Relaxed structures: amorphous SiO2/HfO2 with an oxide layer of 75% Bi and 25% Ge

Each slab has the added oxide between SiO2 below and HfO2 above. Learned potentials melted, quenched and relaxed it. DFT then relaxed only its middle, for up to 12 steps.

A slab (Bi6Ge2Hf24O109Si24), relaxed in r2SCAN:
165
Lattice="10.5 0 0 0 10.5 0 0 0 29" pbc="T T F"
O 4.976 3.59 5.057
O 7.311 4.863 5.109
O 5.118 6.359 5.117
O 6.064 8.851 5.169
O 5.819 0.955 5.258
O 8.28 0.032 5.39
O 0.345 1.408 5.436
O 8.697 2.614 5.363
O 3.318 1.573 5.535
Si 5.746 4.946 5.573
Si 4.845 2.131 5.809
Si 5.002 7.804 5.847
O 3.46 8.271 5.772
Si 6.719 10.214 5.794
Si 9.296 1.217 5.939
Si 8.514 4.124 5.921
O 9.864 5.05 5.866
Si 1.825 1.175 6.113
O 1.703 10.051 6.119
O 1.164 7.209 6.324
Si 2.095 8.552 6.599
Si 0.31 5.913 6.898
O 5.679 4.941 7.206
O 5.481 2.404 7.319
O 1.847 2.175 7.401
O 7.958 3.794 7.417
O 5.318 7.782 7.447
O 6.62 9.999 7.431
O 9.252 0.925 7.569
O 1.253 4.799 7.631
Si 6.4 3.652 7.89
O 9.771 6.56 7.923
O 2.117 8.838 8.197
Si 1.799 3.466 8.38
Si 5.643 9.071 8.38
O 8.858 8.914 8.598
O 4.357 10.012 8.698
Si 9.399 10.445 8.818
O 3.121 3.886 9.197
Si 9.364 7.417 9.222
Si 2.886 9.768 9.425
O 0.479 0.098 9.457
O 0.613 3.194 9.457
O 6.257 3.566 9.45
O 6.289 8.592 9.778
O 8.354 6.454 10.12
O 0.164 7.691 10.132
O 8.81 0.708 10.157
O 3.059 0.698 10.345
O 2.379 6.24 10.29
Si 3.007 4.788 10.566
O 2.572 8.768 10.676
Si 10.309 0.676 10.874
Si 5.704 3.755 10.933
Si 1.569 7.511 10.901
Si 0.467 3.503 11.034
O 4.524 4.866 11.095
O 9.745 4.517 11.302
Si 8.378 5.402 11.408
Si 6.24 8.986 11.362
Si 4.191 0.934 11.547
O 5.029 2.376 11.474
O 5.378 10.337 11.456
O 1.916 4.061 11.568
O 7.1 4.325 11.612
O 0.22 2.021 11.656
O 7.765 9.192 11.911
O 10.346 9.971 11.942
O 5.616 7.834 12.304
O 1.251 7.274 12.471
O 8.353 6.235 12.78
Si 8.96 9.799 12.81
O 3.48 0.798 12.992
O 8.575 0.726 13.415
O 5.655 5.311 13.794
Bi 6.754 7.017 13.898
O 9.426 8.703 13.921
Ge 0.459 7.824 13.953
Bi 6.733 3.522 14.32
O 9.209 3.517 14.423
Bi 3.53 9.932 14.637
O 1.679 8.723 14.812
O 0.06 6.412 14.852
O 4.176 3.502 14.959
Bi 2.877 5.216 14.971
Bi 9.648 1.561 15.055
O 2.399 1.015 15.567
O 7.441 4.866 15.74
O 5.091 0.905 15.839
O 1.3 4.084 15.755
O 7.782 1.431 15.896
Ge 3.813 2.074 15.861
Hf 9.638 4.947 15.899
O 3.173 5.659 17.061
O 9.018 3.543 17.288
Hf 6.886 0.663 17.47
O 3.285 2.565 17.474
O 0.393 5.732 17.537
O 8.45 6.282 17.463
Bi 1.708 7.935 17.502
O 8.212 9.472 17.5
O 3.073 9.694 17.454
O 5.739 9.38 17.553
O 0.437 9.818 17.566
O 6.093 2.709 17.672
O 5.879 6.139 17.684
O 0.732 2.48 17.762
Hf 1.78 4.242 17.886
Hf 7.153 4.471 17.87
Hf 1.824 0.785 17.984
Hf 7.096 7.842 18.063
O 8.479 1.067 18.838
Hf 4.603 2.589 19.142
Hf 9.67 2.699 19.094
Hf 4.41 6.025 19.076
O 3.284 7.71 19.061
Hf 4.388 9.553 19.07
Hf 9.576 9.699 19.056
Hf 9.676 6.131 19.158
O 3.276 4.316 19.292
O 5.772 0.791 19.431
O 3.261 0.865 19.385
O 0.492 7.856 19.426
O 8.435 4.444 19.471
O 8.478 7.879 19.496
O 0.467 0.815 19.616
O 0.547 4.355 19.596
O 5.78 4.358 19.573
O 5.751 7.856 19.62
O 4.623 2.603 21.234
O 9.874 2.599 21.233
O 4.625 6.096 21.228
O 9.872 6.101 21.229
O 4.622 9.613 21.226
O 9.871 9.611 21.225
O 1.898 2.602 21.432
O 7.148 2.598 21.422
O 1.895 6.098 21.426
O 7.146 6.094 21.429
O 1.896 9.603 21.422
O 7.145 9.598 21.426
Hf 6.029 0.849 21.714
Hf 0.779 0.851 21.717
Hf 0.782 4.348 21.72
Hf 6.03 4.345 21.72
Hf 6.035 7.847 21.716
Hf 0.783 7.851 21.712
Hf 3.366 2.6 22.82
Hf 8.613 2.596 22.815
Hf 3.368 6.098 22.811
Hf 8.618 6.095 22.814
Hf 3.367 9.603 22.81
Hf 8.618 9.6 22.811
O 2.214 0.848 23.244
O 7.462 0.849 23.24
O 9.905 0.848 23.189
O 4.656 0.851 23.188
O 7.465 4.344 23.244
O 2.217 4.352 23.246
O 4.658 4.35 23.192
O 9.905 4.35 23.188
O 7.471 7.846 23.24
O 2.221 7.851 23.234
O 4.659 7.852 23.181
O 9.91 7.852 23.182

A slab (Bi6Ge2Hf24O109Si24), relaxed in r2SCAN:
165
Lattice="10.5 0 0 0 10.5 0 0 0 31" pbc="T T F"
O 4.485 0.013 5.482
O 4.401 7.62 5.545
O 4.502 2.638 6.028
O 2.312 8.982 6.122
Si 3.951 9.093 6.081
O 3.802 5.15 6.224
Si 5.057 1.201 6.479
O 6.688 1.162 6.644
Si 4.222 6.594 6.825
O 2.048 3.235 6.856
Si 3.596 3.694 6.872
O 0.42 6.954 7.259
Si 1.615 8.083 7.331
O 8.996 0.065 7.531
O 10.227 4.294 7.482
O 4.698 9.013 7.545
O 5.656 6.439 7.568
O 2.917 7.122 7.74
O 8.428 6.353 7.757
Si 7.608 0.792 7.96
O 4.47 0.941 7.996
Si 0.862 3.185 7.956
Si 9.959 5.845 7.998
O 0.477 1.61 8.139
O 0.916 9.347 8.132
Si 10.395 0.1 8.393
O 4.059 3.789 8.42
Si 6.963 6.134 8.46
Si 5.059 10.08 8.692
O 8.03 2.126 8.831
O 6.933 4.547 8.75
O 6.671 10.283 8.859
O 1.39 3.783 9.383
Si 7.124 3.214 9.639
O 10.301 5.838 9.587
O 5.733 2.364 9.745
Si 4.243 3.014 9.845
O 6.812 7.064 9.76
O 10.062 0.114 9.99
O 4.335 9.831 10.084
O 3.323 1.778 10.403
Si 0.892 4.965 10.444
O 4.371 4.183 10.916
O 8.459 8.834 10.87
O 2.043 6.025 11.005
Si 7.398 7.654 11.139
Si 3.827 0.432 11.209
O 7.597 3.31 11.168
Si 9.751 9.695 11.266
O 0.47 8.729 11.656
Bi 4.065 6.005 11.767
O 0.304 4.559 11.899
O 8.091 6.446 11.948
O 2.59 10.138 11.896
Bi 7.108 1.337 11.956
O 6.148 8.246 11.952
O 5.034 0.771 12.213
O 9.405 0.142 12.593
Si 1.654 9.127 12.729
O 2.956 4.706 13.169
Hf 1.144 5.804 13.244
O 2.124 7.641 13.252
Si 8.33 6.104 13.513
O 5.275 3.809 13.635
O 3.064 2.054 13.774
O 8.06 4.553 13.778
O 9.867 6.484 13.923
O 7.293 1.898 13.961
Si 3.729 3.528 14.036
Bi 6.074 8.643 14.009
O 0.873 9.784 13.992
O 4.613 7.212 14.072
Si 9.936 0.023 14.186
Ge 6.826 3.512 14.431
O 3.465 9.825 14.376
O 7.438 7.056 14.478
Si 3.391 0.872 14.907
O 10.224 1.436 14.921
O 8.917 9.606 15.032
O 1.562 5.619 15.252
O 4.851 1.332 15.402
Bi 3.196 7.971 15.505
O 3.432 3.836 15.595
O 2.259 0.929 16.092
O 6.743 3.883 16.107
Bi 9.432 7.766 16.17
Si 2.114 4.492 16.279
Ge 0.711 1.687 16.378
O 0.907 3.426 16.524
Bi 6.197 0.506 16.732
O 0.972 8.079 16.724
O 4.951 9.254 16.718
O 5.249 6.6 16.932
Hf 6.621 5.312 17.515
O 2.701 5.077 17.687
O 10.361 1.183 17.788
O 8.138 6.597 17.813
O 5.161 1.514 18.23
Hf 5.124 8.046 18.319
O 7.891 3.94 18.602
O 5.099 4.193 18.632
O 0.266 5.79 18.629
Hf 1.007 7.577 18.69
O 2.798 2.735 18.832
Si 3.443 4.188 18.84
O 9.711 8.652 18.79
O 6.923 8.893 18.825
O 3.167 7.594 18.9
O 7.622 0.903 19.126
O 2.172 10.227 19.236
Hf 6.544 2.618 19.358
Hf 9.742 4.306 19.504
O 6.2 6.459 19.468
Hf 9.709 0.472 19.557
Hf 3.527 1.049 19.703
O 4.693 9.606 19.701
Hf 8.166 7.595 19.773
O 9.222 2.396 20.372
O 3.363 4.918 20.36
Hf 2.914 8.71 20.635
Hf 6.521 10.117 20.579
O 5.538 1.423 20.689
O 8.88 5.567 20.651
O 1.036 8.04 20.7
Hf 5.27 5.482 20.918
O 8.577 9.838 20.862
O 0.698 3.894 20.982
O 6.138 3.777 21.06
O 0.427 0.609 21.204
O 3.375 2.396 21.421
O 6.517 8.249 21.365
O 3.308 10.409 21.602
O 8.873 7.599 21.8
Hf 10.225 2.364 22.169
Hf 2.387 4.042 22.221
O 3.403 7.52 22.168
Hf 5.134 2.284 22.567
Hf 9.896 5.927 22.575
Hf 9.772 9.338 22.576
O 5.959 0.294 22.735
O 5.873 6.048 22.675
O 1.415 5.665 22.88
Hf 2.318 0.574 23.115
O 9.508 3.998 23.161
Hf 7.18 7.617 23.196
O 9.466 0.83 23.258
O 1.566 2.502 23.287
O 4.2 4.125 23.389
O 1.033 9.629 23.418
O 6.988 2.705 23.453
O 10.446 7.54 23.666
Hf 2.037 7.697 23.67
O 8.123 9.296 23.814
O 4.034 1.316 23.939
O 8.244 6.039 23.902
Hf 7.756 0.954 24.373
Hf 4.841 5.839 24.412
O 3.154 9.43 24.37
Hf 5.074 9.881 24.352
O 5.639 7.909 24.522
Hf 7.88 4.081 24.587
O 3.087 6.57 24.914
O 6.226 4.84 25.386
O 6.314 0.262 25.543
O 8.479 2.426 25.492

A slab (Bi6Ge2Hf24O109Si24), relaxed in r2SCAN:
165
Lattice="10.5 0 0 0 10.5 0 0 0 30" pbc="T T F"
O 0.985 2.749 5.444
O 1.237 5.369 5.57
O 4.037 5.784 5.641
O 2.121 0.061 5.818
O 10.129 0.573 5.818
O 2.299 7.861 5.795
O 9.185 4.072 6.026
Si 0.334 4.105 6.141
O 6.572 4.59 6.129
Si 2.515 6.272 6.118
O 8.583 8.67 6.123
Si 1.067 1.28 6.153
O 7.373 2.01 6.206
O 6.233 7.219 6.189
Si 5.492 5.781 6.455
Si 7.741 3.559 6.657
Si 1.964 9.177 6.693
Si 9.562 9.841 6.731
O 6.373 9.893 6.663
Si 7.108 8.425 6.822
Si 7.122 0.737 7.221
O 0.416 9.106 7.243
O 8.574 0.166 7.748
O 1.441 1.63 7.722
O 0.587 4.054 7.742
O 2.531 6.176 7.736
O 5.068 5.57 8.016
O 2.905 9.26 8.019
O 7.752 3.458 8.313
O 3.155 3.699 8.286
O 7.347 8.009 8.381
O 6.284 1.317 8.477
Si 1.657 3.068 8.458
Si 3.575 5.255 8.57
Si 6.747 2.63 9.333
Si 2.885 8.765 9.553
Si 8.047 8.495 9.801
O 9.678 8.586 9.818
O 5.496 3.484 9.93
O 1.432 2.914 10.028
O 1.578 7.868 9.998
O 3.262 5.51 10.113
O 4.175 7.898 10.065
O 2.862 10.164 10.348
O 7.683 9.97 10.407
O 7.501 2.085 10.637
O 7.637 7.326 10.868
Si 0.314 8.261 10.951
Si 3.911 6.645 11.103
Si 7.998 0.749 11.374
Ge 4.97 4.047 11.509
Si 1.907 2.866 11.565
O 5.222 5.791 11.605
O 9.513 1.158 11.827
Si 2.299 10.321 11.845
O 3.316 3.569 11.912
O 10.011 7.249 11.986
O 0.94 9.405 11.951
O 1.95 1.347 12.083
Si 8.394 7.093 12.284
O 0.632 3.37 12.423
O 3.046 7.027 12.376
O 7.183 0.393 12.745
O 5.876 3.423 12.841
O 3.511 10 12.846
Si 10.028 2.271 12.932
O 8.034 5.735 13.071
O 8.789 3.231 13.323
O 7.908 8.329 13.257
Si 7.135 9.675 13.806
Si 8.434 4.565 14.166
O 5.591 9.313 14.156
O 10.49 1.479 14.269
Si 4.234 10.259 14.283
Bi 3.522 7.104 14.523
O 4.566 1.248 14.756
Bi 5.312 3.448 14.811
O 9.62 5.255 15.04
O 2.207 5.587 15.074
O 7.328 3.971 15.227
O 7.952 10.021 15.158
O 5.431 5.864 15.263
O 3.207 9.459 15.283
Bi 9.231 8.165 15.702
Bi 9.269 1.337 15.964
O 10.362 9.974 16.312
Bi 0.739 5.158 16.42
Bi 1.909 0.1 16.7
Ge 5.807 6.681 16.753
O 0.338 7.238 16.9
O 7.351 7.572 16.872
O 0.516 2.118 16.989
O 4.259 7.481 16.976
O 2.104 9.021 18.448
O 5.986 6.127 18.473
O 9.055 1.113 18.744
O 5.647 3.558 18.738
O 9.157 8.86 18.655
O 2.292 1.131 18.789
O 5.657 1.086 18.83
O 2.263 3.619 18.753
O 9.104 3.582 18.751
O 2.125 6.422 18.795
O 9.179 6.353 18.855
Hf 3.77 7.768 18.938
O 5.662 8.678 18.915
Hf 0.395 2.466 18.997
Hf 0.358 7.629 18.991
Hf 7.499 7.702 19.075
Hf 7.389 2.42 19.198
Hf 3.958 2.464 19.242
Hf 5.693 5.038 20.245
Hf 9.181 10.265 20.235
Hf 2.181 5.042 20.273
Hf 9.173 4.995 20.295
Hf 5.658 10.198 20.286
Hf 2.122 10.296 20.303
O 0.443 9.14 20.432
O 3.795 9.182 20.449
O 0.438 3.938 20.458
O 7.475 9.174 20.532
O 3.957 3.914 20.631
O 7.389 3.881 20.592
O 4.032 6.447 20.57
O 0.413 1.19 20.668
O 0.432 6.435 20.733
O 7.346 6.427 20.713
O 3.911 1.185 20.789
O 7.422 1.177 20.763
O 2.165 0.031 22.401
O 5.674 0.035 22.398
O 9.175 0.034 22.394
O 2.163 5.283 22.402
O 5.672 5.288 22.398
O 9.17 5.287 22.405
O 2.168 2.555 22.601
O 5.671 2.559 22.591
O 9.169 2.562 22.592
O 2.178 7.808 22.598
O 5.677 7.811 22.589
O 9.18 7.809 22.597
Hf 0.417 1.441 22.884
Hf 3.921 1.444 22.886
Hf 7.422 1.444 22.88
Hf 0.427 6.692 22.891
Hf 3.927 6.695 22.884
Hf 7.427 6.694 22.885
Hf 2.169 4.027 23.986
Hf 5.672 4.029 23.98
Hf 9.169 4.027 23.986
Hf 2.178 9.277 23.986
Hf 5.68 9.277 23.981
Hf 9.18 9.28 23.982
O 7.431 0.068 24.349
O 0.421 0.066 24.355
O 3.923 0.068 24.354
O 0.415 2.875 24.413
O 3.923 2.879 24.411
O 7.419 2.878 24.409
O 0.421 5.316 24.363
O 3.919 5.319 24.352
O 7.418 5.32 24.358
O 0.432 8.124 24.418
O 3.933 8.127 24.413
O 7.426 8.127 24.41

A slab (Bi6Ge2Hf24O109Si24), relaxed in r2SCAN:
165
Lattice="10.5 0 0 0 10.5 0 0 0 29" pbc="T T F"
O 5.09 1.649 5.032
O 2.459 2.173 5.048
O 3.092 10.142 5.014
O 7.808 2.2 5.297
O 2.63 7.328 5.322
Si 3.602 1.123 5.517
O 10.441 2.784 5.612
O 6.095 4.151 5.559
Si 6.279 2.517 5.749
O 2.141 4.635 5.705
O 9.418 0.23 5.775
O 0.182 6.115 5.767
Si 1.507 3.139 5.944
Si 3.26 8.761 5.865
Si 9.194 1.832 6.073
Si 1.749 6.162 6.098
O 4.846 8.746 6.088
O 8.343 5.433 6.204
O 9.32 8.074 6.332
Si 6.777 5.261 6.549
O 6.265 6.781 6.504
O 7.219 9.412 6.627
Si 9.443 6.507 6.703
Si 8.832 9.543 6.728
Si 6.088 8.315 6.994
O 3.617 1.126 7.148
O 6.202 2.205 7.348
O 2.619 8.9 7.343
O 1.699 2.822 7.539
O 8.988 1.961 7.698
O 1.749 6.509 7.705
O 6.53 4.688 8.049
Si 3.077 2.262 8.175
O 9.324 9.931 8.226
O 4.138 3.494 8.275
O 9.465 6.393 8.335
Si 5.746 3.326 8.426
Si 2.61 7.685 8.417
O 5.972 8.357 8.627
O 3.969 6.852 8.731
Si 9.629 0.918 8.836
O 0.652 0.348 9.248
O 2.904 1.756 9.703
Si 5.111 7.487 9.718
O 1.864 8.426 9.667
O 6.367 2.946 9.835
Si 9.728 6.64 9.946
O 5.244 0.545 9.959
O 9.812 8.29 10.046
Si 0.561 9.376 10.006
O 8.922 1.25 10.218
O 5.91 6.39 10.545
Si 4.046 1.255 10.746
O 8.42 6.005 10.674
Bi 7.201 10.409 10.725
O 0.492 6.054 10.772
O 4.372 8.403 10.83
Si 6.193 2.862 11.432
Si 7.079 5.833 11.541
O 0.563 9.794 11.568
O 4.591 2.527 11.667
O 3.395 0.185 11.797
O 7.03 1.604 12.024
O 6.637 4.322 11.954
Si 4.315 9.378 12.139
Bi 1.625 7.206 12.369
Bi 0.006 2.581 12.526
O 5.819 9.808 12.512
O 8.482 9.812 12.799
O 7.241 6.693 12.895
Si 10.105 9.648 12.905
O 3.612 8.63 13.394
O 8.854 3.284 13.498
O 10.495 0.608 13.581
O 2.562 5.714 13.589
O 0.125 8.265 13.565
Hf 7.003 0.027 14.171
O 1.129 2.905 14.255
O 6.73 2.089 14.605
Ge 6.873 6.522 14.619
Si 7.758 3.375 14.694
O 6.881 4.723 14.73
O 4.976 6.418 14.779
O 6.431 8.379 14.787
Bi 4.156 1.977 14.982
Si 3.424 5.758 14.951
O 5.103 0.018 15.127
Hf 4.517 8.52 15.23
O 2.451 0.637 15.44
Bi 0.457 1.462 15.578
O 3.348 4.322 15.715
O 8.149 0.021 15.765
O 2.951 7.083 15.84
O 8.183 6.794 15.865
O 8.605 3.333 16.101
O 4.14 2.138 17.204
O 4.306 8.786 17.345
O 1.463 2.385 17.61
Ge 7.995 7.036 17.591
Bi 2.852 0.147 17.675
Hf 7.896 0.1 17.705
O 6.694 1.887 17.721
Hf 3.033 3.86 17.745
O 1.625 8.72 17.747
O 1.65 5.468 17.753
O 4.293 5.551 17.757
O 7.034 8.569 17.764
O 7.188 5.445 17.947
Hf 8.013 3.422 17.976
Hf 2.932 7.14 17.953
O 9.467 9.611 18.205
O 9.16 1.654 18.301
O 9.53 6.949 18.549
O 9.605 3.939 19.097
Hf 5.391 1.914 19.243
Hf 0.34 8.859 19.226
O 4.362 0.158 19.328
Hf 0.335 2.148 19.25
Hf 0.355 5.474 19.26
Hf 5.572 5.474 19.303
Hf 5.546 8.846 19.253
O 4.276 3.617 19.355
O 4.25 7.292 19.517
O 1.206 0.24 19.649
O 6.858 0.086 19.662
O 6.778 3.629 19.729
O 1.579 3.767 19.757
O 1.512 7.144 19.758
O 6.757 7.16 19.821
O 0.359 1.941 21.383
O 5.608 1.936 21.395
O 0.354 5.436 21.383
O 5.604 5.431 21.396
O 0.356 8.938 21.385
O 5.605 8.927 21.396
O 2.888 1.935 21.578
O 8.137 1.934 21.588
O 2.884 5.44 21.581
O 8.131 5.431 21.596
O 2.886 8.938 21.581
O 8.134 8.933 21.591
Hf 1.771 0.188 21.864
Hf 7.023 0.183 21.878
Hf 1.77 3.687 21.862
Hf 7.02 3.681 21.883
Hf 1.769 7.188 21.864
Hf 7.02 7.182 21.883
Hf 4.354 1.934 22.975
Hf 9.612 1.935 22.974
Hf 4.353 5.435 22.977
Hf 9.611 5.432 22.975
Hf 4.353 8.934 22.977
Hf 9.61 8.934 22.974
O 0.405 0.19 23.339
O 5.649 0.184 23.346
O 0.407 3.687 23.34
O 0.406 7.185 23.341
O 3.206 0.186 23.399
O 8.463 0.185 23.405
O 3.207 3.686 23.391
O 5.65 3.681 23.355
O 8.464 3.681 23.408
O 3.207 7.188 23.396
O 5.65 7.18 23.355
O 8.465 7.185 23.405

A slab (Bi6Ge2Hf24O109Si24), relaxed in r2SCAN:
165
Lattice="10.5 0 0 0 10.5 0 0 0 30" pbc="T T F"
O 4.387 8.602 5.481
O 2.157 7.042 5.621
O 7.006 9.18 5.646
O 1.742 9.541 5.699
O 4.971 0.527 5.891
O 9.665 8.575 5.908
Si 2.89 8.423 6.056
Si 5.517 9.542 6.197
O 5.868 2.868 6.335
O 10.315 5.756 6.3
O 10.125 0.453 6.428
O 2.182 4.626 6.36
O 7.888 6.806 6.404
O 8.047 4.34 6.505
Si 8.16 8.385 6.479
Si 0.329 9.527 6.518
O 3.144 2.26 6.643
Si 1.388 6 6.598
Si 4.702 1.822 6.802
O 0.4 2.81 6.819
Si 8.85 5.644 6.969
Si 1.938 3.24 7.123
Si 7.188 3.207 7.227
Si 9.874 1.693 7.4
O 8.286 2.009 7.382
O 3.113 8.473 7.673
O 5.635 9.435 7.811
O 1.496 6.551 8.129
O 8.072 8.752 8.074
O 0.643 9.047 8.056
O 4.987 1.571 8.394
O 8.966 5.626 8.592
Si 1.843 8.073 8.597
O 1.97 3.516 8.708
O 6.578 3.609 8.697
O 10.328 1.296 8.885
Si 6.776 9.222 8.937
Si 5.396 2.805 9.414
O 4.303 3.949 9.593
O 7.064 10.498 9.845
O 6.267 8.03 9.886
O 10.122 3.693 10.073
Si 2.775 3.866 10.069
Si 9.432 5.176 10.1
O 1.982 7.973 10.186
Si 9.917 2.083 10.303
O 2.383 5.291 10.712
O 10.487 6.265 10.724
Bi 2.18 0.593 10.825
O 8.395 1.954 10.77
O 5.794 2.101 10.794
Si 7.057 1.107 11.021
O 8.192 5.081 11.128
Si 1.536 6.625 11.082
O 2.671 2.672 11.166
O 0.331 1.322 11.385
O 5.612 5.904 11.384
Si 5.887 7.543 11.371
O 4.695 8.435 11.953
Si 7.079 5.685 12.128
O 7.276 7.331 12.273
O 6.913 0.498 12.472
O 1.862 7.088 12.582
O 2.402 10.168 12.629
Bi 3.245 8.496 13.443
O 6.992 4.896 13.508
Bi 2.783 3.613 13.656
O 4.872 3.358 13.803
Si 7.306 0.432 14.06
O 8.521 1.546 14.282
Bi 9.891 8.7 14.306
O 7.856 9.456 14.312
O 2.004 1.891 14.473
Si 5.982 4.223 14.635
O 5.97 0.832 14.899
O 10.488 6.71 15.037
O 5.18 5.295 15.545
O 0.96 10.158 15.497
Ge 8.618 2.71 15.594
O 7.038 3.444 15.618
O 2.278 4.428 15.577
Si 2.054 0.881 15.719
O 9.82 3.943 15.736
O 3.589 0.33 15.865
Si 4.986 1.184 16.17
Hf 0.589 5.425 16.281
O 9.423 8.863 16.298
O 4.532 2.72 16.504
Hf 3.842 4.667 16.933
O 8.908 1.632 17.005
O 2.394 6.29 17.111
O 1.411 1.379 17.163
Hf 10.252 10.381 17.288
O 5.762 0.669 17.489
Bi 8.396 7.397 17.799
O 0 6.454 18.075
O 0.993 9.214 18.437
O 4.668 5.759 18.469
O 3.081 3.611 18.603
Hf 1.87 7.384 18.682
O 8.914 9.29 18.686
O 6.923 3.306 18.77
O 0.012 3.498 18.783
O 6.513 8.09 18.871
Hf 8.746 2.347 18.986
O 3.694 8.297 18.987
O 3.526 1.045 19.087
O 10.245 0.932 19.234
Hf 5.512 1.699 19.171
Hf 1.719 2.03 19.214
Ge 5.09 7.209 19.508
O 8.164 5.87 19.62
O 7.5 0.902 19.675
O 2.104 5.94 20.041
Bi 10.334 5.078 20.237
Hf 3.519 4.571 20.348
Hf 7.058 9.53 20.311
Hf 0.074 9.668 20.349
Hf 6.886 4.577 20.395
Hf 3.466 9.921 20.39
O 5.327 0.283 20.563
O 1.703 0.483 20.643
O 5.178 3.22 20.732
O 8.645 3.387 20.811
O 5.268 5.873 20.763
O 1.639 8.427 20.783
O 1.9 3.279 20.852
O 5.224 8.425 20.919
O 8.795 8.679 20.985
O 3.487 4.421 22.514
O 6.989 4.418 22.513
O 10.486 4.421 22.513
O 3.493 9.667 22.509
O 6.988 9.67 22.512
O 10.494 9.672 22.509
O 3.49 1.893 22.7
O 6.985 1.892 22.704
O 10.487 1.895 22.706
O 3.487 7.142 22.71
O 6.992 7.14 22.701
O 10.484 7.144 22.707
Hf 1.738 3.01 22.993
Hf 5.236 3.012 22.995
Hf 8.736 3.01 22.995
Hf 1.737 8.258 22.992
Hf 5.24 8.258 22.994
Hf 8.737 8.26 22.992
Hf 3.49 0.422 24.091
Hf 6.986 0.425 24.095
Hf 10.489 0.423 24.093
Hf 3.484 5.672 24.1
Hf 6.988 5.674 24.097
Hf 10.483 5.673 24.098
O 1.741 1.568 24.516
O 5.235 1.573 24.523
O 8.735 1.573 24.522
O 1.735 4.377 24.468
O 5.234 4.38 24.47
O 8.735 4.38 24.468
O 1.731 6.819 24.522
O 5.24 6.821 24.52
O 8.733 6.825 24.527
O 1.742 9.627 24.464
O 5.241 9.63 24.466
O 8.741 9.633 24.46
